Relaxed structures: Fd-3m LaRh2(110) on Cmcm TaB(111)

1 cell of LaRh2(110) on 2 of TaB(111), with [1-10] along [11-2]; the film is strained by +3.9% and −4.9% in the plane and +1.4% along its normal. The learned potential PET-MAD placed the film on the substrate, for up to three pairs of terminations. DFT then relaxed up to 6 Å on each side of the interface, with the rest of the substrate held and the rest of the film rigid, and the same atoms of each slab alone.

The interface (24 B, 10 La, 20 Rh and 24 Ta atoms), relaxed in r2SCAN+rVV10:
78
Lattice="3.3637 4.4779 0 -5.7217 4.4779 0 0 0 38.4" pbc="T T F"
B -3.312 3.885 6.563
B 1.23 3.885 6.563
Ta -5.591 4.509 6.705
Ta -1.048 4.509 6.705
Ta -2.131 1.805 7.15
B 0.141 2.53 7.138
Ta -3.31 6.283 7.15
B -1.038 7.008 7.138
B -0.965 3.244 8.669
B -2.144 7.722 8.669
Ta -3.237 3.955 8.882
Ta 1.306 3.955 8.882
Ta 0.211 1.232 9.29
Ta -0.968 5.71 9.29
B -2.062 1.944 9.487
B -3.241 6.422 9.487
B -3.162 2.656 10.865
B 1.38 2.656 10.865
Ta -0.891 3.373 11.047
Ta -2.07 7.851 11.047
Ta -3.164 5.127 11.499
Ta 1.378 5.127 11.499
B 0.286 1.364 11.687
B -0.893 5.842 11.687
B -0.806 2.087 13.049
B -1.985 6.565 13.049
Ta -3.078 2.802 13.237
Ta 1.465 2.802 13.237
Ta -5.354 4.549 13.69
Ta -0.815 4.55 13.681
B -3.084 5.272 13.89
B 1.461 5.262 13.886
B 0.373 5.982 15.243
B -4.17 5.984 15.268
Ta -0.716 2.214 15.436
Ta -1.901 6.7 15.449
Ta -3.014 3.958 15.871
Ta 1.545 3.955 15.871
B -0.726 4.685 16.048
B -5.258 4.682 16.093
B -0.648 0.903 17.376
B -1.822 5.378 17.376
Ta 0.447 6.095 17.616
Ta -4.09 6.1 17.713
Ta -0.686 3.363 17.996
B -2.899 4.047 18.197
B 1.6 4.109 18.204
Ta -1.845 7.859 18.176
Rh -0.609 1.079 19.514
Rh -1.82 5.517 19.508
La -2.774 2.856 20.848
Rh -4.06 5.591 20.816
La 0.578 3.871 20.864
Rh -2.249 7.784 20.859
Rh -0.614 1.075 22.241
Rh -1.786 5.508 22.251
La 1.782 2.658 23.615
Rh -1.2 3.268 23.643
La -4.206 3.829 23.616
Rh 0.478 5.495 23.628
Rh -0.617 1.022 24.983
Rh -1.793 5.494 24.991
La -2.755 2.68 26.357
La 0.35 3.834 26.354
Rh -4.067 5.498 26.354
Rh -2.378 7.739 26.355
Rh -0.641 1.03 27.738
Rh -1.769 5.483 27.735
La 1.778 2.684 29.008
La -4.186 3.828 29.014
Rh -1.201 3.258 29.176
Rh 0.477 5.498 29.193
Rh -0.592 1.021 30.458
Rh -1.816 5.495 30.458
Rh -4.065 5.509 31.725
Rh -2.374 7.735 31.682
La -2.997 2.881 31.886
La 0.582 3.676 31.854

The strained slab of Fd-3m LaRh2(110) alone (10 La and 20 Rh atoms), relaxed in r2SCAN+rVV10:
30
Lattice="3.3637 4.4779 0 -5.7217 4.4779 0 0 0 25.6" pbc="T T F"
Rh -0.844 1.185 6.779
Rh -1.529 5.259 6.783
La -2.871 2.747 7.314
La 0.5 3.697 7.307
Rh -4.048 5.464 7.908
Rh -2.363 7.703 7.922
Rh -0.59 0.976 9.307
Rh -1.786 5.473 9.311
La 1.749 2.695 10.49
Rh -1.187 3.225 10.517
La -4.122 3.752 10.493
Rh 0.494 5.464 10.519
Rh -0.597 0.987 11.95
Rh -1.773 5.459 11.958
La -2.736 2.645 13.324
La 0.37 3.799 13.321
Rh -4.048 5.463 13.321
Rh -2.359 7.704 13.322
Rh -0.621 0.995 14.705
Rh -1.75 5.448 14.702
La 1.797 2.649 15.975
La -4.166 3.792 15.98
Rh -1.181 3.223 16.143
Rh 0.496 5.463 16.16
Rh -0.573 0.986 17.424
Rh -1.796 5.459 17.425
Rh -2.355 7.7 18.649
Rh -4.045 5.474 18.692
La 0.601 3.641 18.821
La -2.978 2.846 18.853

The interface (24 B, 10 La, 20 Rh and 24 Ta atoms), relaxed in r2SCAN+rVV10:
78
Lattice="3.3637 4.4779 0 -5.7217 4.4779 0 0 0 40.32" pbc="T T F"
B -3.312 3.885 7.361
B 1.23 3.885 7.361
Ta -5.591 4.509 7.502
Ta -1.048 4.509 7.502
Ta -2.131 1.805 7.947
B 0.141 2.53 7.935
Ta -3.31 6.283 7.947
B -1.038 7.008 7.935
B -0.965 3.244 9.467
B -2.144 7.722 9.467
Ta -3.237 3.955 9.679
Ta 1.306 3.955 9.679
Ta 0.211 1.232 10.088
Ta -0.968 5.71 10.088
B -2.062 1.944 10.284
B -3.241 6.422 10.284
B -3.162 2.656 11.662
B 1.38 2.656 11.662
Ta -0.891 3.373 11.845
Ta -2.07 7.851 11.845
Ta -3.164 5.127 12.297
Ta 1.378 5.127 12.297
B 0.286 1.364 12.484
B -0.893 5.842 12.484
B -0.806 2.087 13.847
B -1.985 6.565 13.847
Ta -3.078 2.802 14.034
Ta 1.465 2.802 14.034
Ta -5.351 4.546 14.485
Ta -0.813 4.55 14.492
B -3.078 5.27 14.686
B 1.463 5.282 14.676
B -4.175 5.985 16.023
B 0.38 5.988 16.044
Ta -0.722 2.219 16.248
Ta -1.886 6.711 16.242
Ta -2.993 3.972 16.701
Ta 1.542 3.97 16.655
B -5.273 4.683 16.876
B -0.724 4.683 16.884
B -1.817 5.439 18.229
Ta -4.103 6.165 18.31
B -0.64 0.921 18.37
Ta 0.446 6.123 18.403
Ta -0.665 3.437 18.939
B 1.633 4.007 18.924
Ta -1.814 7.886 18.947
B -2.921 4.226 19.044
Rh -1.564 5.561 20.424
Rh -3.061 3.124 20.776
La 1.696 5.182 21.256
La -4.249 6.277 21.302
Rh -0.688 3.424 22.198
Rh -1.862 7.789 22.294
La -2.816 4.906 23.726
Rh -0.135 1.095 23.772
Rh 1.55 3.329 23.776
La 0.147 6.146 23.783
Rh -0.788 3.352 25.018
Rh -1.872 7.777 25.044
Rh -3.004 3.32 26.448
Rh -1.314 5.56 26.449
La -4.308 6.134 26.448
La 1.672 4.98 26.451
Rh -0.732 3.322 27.812
Rh -1.908 7.794 27.821
Rh -0.141 1.081 29.234
Rh 1.538 3.318 29.23
La -2.934 5.029 29.256
La 0.29 6.089 29.254
Rh -0.718 3.307 30.503
Rh -1.929 7.808 30.506
Rh -1.319 5.558 31.842
Rh -3.008 3.319 31.851
La 1.52 5.096 32.399
La -4.171 6.018 32.397
Rh -0.568 3.202 33.02
Rh -2.088 7.908 33.025

The strained slab of Fd-3m LaRh2(110) alone (10 La and 20 Rh atoms), relaxed in r2SCAN+rVV10:
30
Lattice="3.3637 4.4779 0 -5.7217 4.4779 0 0 0 25.6" pbc="T T F"
La 1.458 5.212 6.83
Rh -2.995 3.558 6.947
La -4.139 6.064 6.91
Rh -1.114 5.625 6.989
Rh -0.708 3.277 8.151
Rh -1.927 7.827 8.166
Rh -0.164 1.06 9.511
Rh 1.536 3.296 9.495
La -2.872 4.956 9.655
La 0.22 6.113 9.67
Rh -0.747 3.301 10.88
Rh -1.913 7.776 10.88
Rh -3.01 3.302 12.301
La 1.665 4.962 12.305
Rh -1.321 5.542 12.302
La -4.314 6.116 12.301
Rh -0.739 3.304 13.666
Rh -1.915 7.776 13.674
Rh -0.147 1.063 15.088
Rh 1.531 3.3 15.083
La -2.941 5.011 15.11
La 0.283 6.071 15.108
Rh -0.725 3.289 16.356
Rh -1.936 7.79 16.359
Rh -3.014 3.301 17.704
Rh -1.326 5.54 17.695
La -4.178 6 18.25
La 1.514 5.078 18.252
Rh -0.574 3.184 18.873
Rh -2.095 7.89 18.878

The interface (24 B, 10 La, 20 Rh and 24 Ta atoms), relaxed in r2SCAN+rVV10:
78
Lattice="3.3637 4.4779 0 -5.7217 4.4779 0 0 0 40.32" pbc="T T F"
B -3.312 3.885 7.099
B 1.23 3.885 7.099
Ta -5.591 4.509 7.241
Ta -1.048 4.509 7.241
Ta -2.131 1.805 7.686
B 0.141 2.53 7.674
Ta -3.31 6.283 7.686
B -1.038 7.008 7.674
B -0.965 3.244 9.205
B -2.144 7.722 9.205
Ta -3.237 3.955 9.418
Ta 1.306 3.955 9.418
Ta 0.211 1.232 9.826
Ta -0.968 5.71 9.826
B -2.062 1.944 10.023
B -3.241 6.422 10.023
B -3.162 2.656 11.401
B 1.38 2.656 11.401
Ta -0.891 3.373 11.583
Ta -2.07 7.851 11.583
Ta -3.164 5.127 12.035
Ta 1.378 5.127 12.035
B 0.286 1.364 12.223
B -0.893 5.842 12.223
B -0.806 2.087 13.585
B -1.985 6.565 13.585
Ta -3.078 2.802 13.772
Ta 1.465 2.802 13.772
Ta -5.355 4.55 14.217
Ta -0.802 4.548 14.223
B -3.079 5.27 14.408
B 1.465 5.275 14.43
B -4.159 5.979 15.77
B 0.371 5.988 15.817
Ta -0.719 2.234 15.992
Ta -1.888 6.686 15.969
Ta -2.982 3.962 16.381
Ta 1.529 3.962 16.425
B -5.264 4.683 16.566
B -0.71 4.694 16.64
B -0.627 0.882 17.889
B -1.827 5.409 18.052
Ta -4.095 6.105 18.122
Ta 0.475 6.123 18.275
Ta -1.808 7.864 18.488
B -2.922 4.092 18.675
Ta -0.641 3.451 18.765
B 1.683 4.034 18.765
Rh -0.537 1.009 19.998
Rh 0.37 5.233 20.927
La 1.849 2.735 21.35
Rh -1.168 3.129 21.402
La -3.81 3.749 21.351
Rh -0.67 0.83 22.653
Rh -1.617 5.411 22.734
Rh -4.05 5.364 23.972
La -2.743 2.522 24.102
La 0.357 3.678 24.103
Rh -2.354 7.614 24.082
Rh -0.596 0.922 25.378
Rh -1.803 5.371 25.436
La 1.8 2.554 26.792
Rh -1.187 3.135 26.789
La -4.18 3.708 26.789
Rh 0.487 5.372 26.789
Rh -0.571 0.871 28.108
Rh -1.809 5.384 28.162
La -2.807 2.592 29.52
La 0.385 3.678 29.512
Rh -4.054 5.39 29.618
Rh -2.384 7.604 29.61
Rh -0.656 0.916 30.741
Rh -1.783 5.377 30.919
Rh -1.163 3.115 32.116
Rh 0.504 5.355 32.146
La -3.996 3.605 32.505
La 1.594 2.746 32.554
Rh -0.252 0.649 33.243

The strained slab of Fd-3m LaRh2(110) alone (10 La and 20 Rh atoms), relaxed in r2SCAN+rVV10:
30
Lattice="3.3637 4.4779 0 -5.7217 4.4779 0 0 0 25.92" pbc="T T F"
Rh -0.1 0.594 6.513
La -3.904 3.604 7.222
La 1.76 2.682 7.345
Rh -1.09 3.091 7.614
Rh 0.606 5.317 7.581
Rh -1.722 5.391 8.788
Rh -0.565 0.915 9.018
La -2.727 2.599 10.21
Rh -3.979 5.387 10.154
Rh -2.308 7.608 10.159
La 0.427 3.702 10.26
Rh -0.536 0.891 11.61
Rh -1.718 5.38 11.57
La 1.873 2.552 12.969
Rh -1.113 3.133 12.966
La -4.107 3.706 12.965
Rh 0.561 5.37 12.966
Rh -0.498 0.869 14.285
Rh -1.735 5.382 14.339
La -2.734 2.591 15.697
La 0.458 3.676 15.689
Rh -3.98 5.388 15.795
Rh -2.311 7.602 15.787
Rh -0.583 0.914 16.918
Rh -1.71 5.375 17.096
Rh -1.09 3.113 18.293
Rh 0.577 5.353 18.323
La 1.667 2.744 18.731
La -3.923 3.603 18.681
Rh -0.179 0.647 19.42
